Relaxed structures: Al0.125Ga0.875As0.375Sb0.625/Al0.125Ga0.875As0.5Sb0.5 on InP(001)

Each layer is strained to the substrate's lattice, and an alloy is one quasirandom cell.

A superlattice of the two layers (Al7As21Ga41Sb27), relaxed in r2SCAN:
96
Lattice="8.3226 0 0 0 8.3226 0 0 0 35.6102" pbc="T T T"
Al 4.153 4.158 0.552
Ga 0.003 4.258 0.647
Ga 0.053 8.253 0.746
Al 4.095 8.32 0.662
As 2.097 8.314 2.129
Sb 2.098 4.166 2.186
Sb 6.222 4.168 2.185
Sb 6.224 8.313 2.233
Ga 2.078 1.955 3.636
Ga 2.1 6.363 3.628
Ga 6.249 2.091 3.777
Ga 6.227 6.228 3.776
Sb 0.046 6.273 5.243
Sb 0.045 2.044 5.293
Sb 4.121 2.045 5.29
Sb 4.117 6.273 5.278
Ga 0.122 4.184 6.795
Ga 4.041 4.175 6.807
Ga 0.003 8.292 6.896
Ga 4.157 8.301 6.908
As 2.077 4.195 8.273
Sb 6.247 4.183 8.258
As 2.076 8.294 8.269
As 6.246 8.279 8.273
Ga 2.078 2.081 9.562
Ga 6.243 1.963 9.662
Ga 2.072 6.252 9.71
Ga 6.248 6.337 9.804
As 4.124 6.288 11.142
Sb 0.036 2.056 11.167
Sb 4.123 2.05 11.167
As 0.034 6.282 11.161
Ga 0 4.269 12.581
Al 4.159 4.288 12.563
Ga 0.122 8.229 12.682
Al 4.025 8.209 12.683
Sb 6.247 8.282 14.116
Sb 2.077 4.189 14.158
Sb 6.244 4.204 14.161
As 2.074 8.27 14.198
Ga 2.077 1.987 15.623
Ga 6.245 2.054 15.662
Ga 2.063 6.312 15.694
Ga 6.268 6.27 15.743
Sb 0.001 2.039 17.235
Sb 4.16 2.048 17.23
Sb 4.161 6.273 17.248
Sb 0.008 6.276 17.309
Ga 8.252 4.139 18.794
Ga 4.226 4.167 18.766
Al 0 0.018 18.929
Ga 4.168 8.314 18.862
As 6.224 4.165 20.213
Sb 2.093 4.157 20.285
As 2.107 8.316 20.263
As 6.222 8.321 20.253
Ga 6.174 2.086 21.595
Ga 6.232 6.242 21.634
Ga 2.179 1.964 21.715
Ga 2.089 6.347 21.747
As 4.209 2.047 23.083
Sb 8.303 2.057 23.136
As 4.195 6.269 23.069
As 8.288 6.286 23.068
Ga 4.17 4.162 24.397
Ga 8.321 4.296 24.508
Ga 4.257 8.314 24.498
Ga 8.212 8.206 24.612
Sb 2.12 4.208 26.027
Sb 6.207 4.191 26.024
Sb 2.108 8.285 26.039
As 6.198 8.273 26.016
Ga 6.238 1.962 27.423
Ga 2.077 2.09 27.547
Al 6.128 6.356 27.549
Ga 2.204 6.243 27.671
Sb 8.276 2.041 29.064
Sb 4.202 2.061 29.058
As 4.212 6.287 29.084
Sb 8.295 6.277 29.071
Ga 4.284 4.274 30.493
Ga 8.182 4.161 30.587
Ga 4.166 8.234 30.593
Al 0.002 8.316 30.721
Sb 2.103 4.184 31.956
As 6.199 4.197 32.049
As 2.122 8.282 32.017
As 6.205 8.294 32.018
Ga 2.201 1.995 33.387
Ga 6.135 2.059 33.365
Ga 2.083 6.309 33.496
Ga 6.234 6.273 33.466
Sb 0.007 2.062 34.82
As 4.164 2.046 34.854
As 0.001 6.285 34.864
As 4.157 6.272 34.866
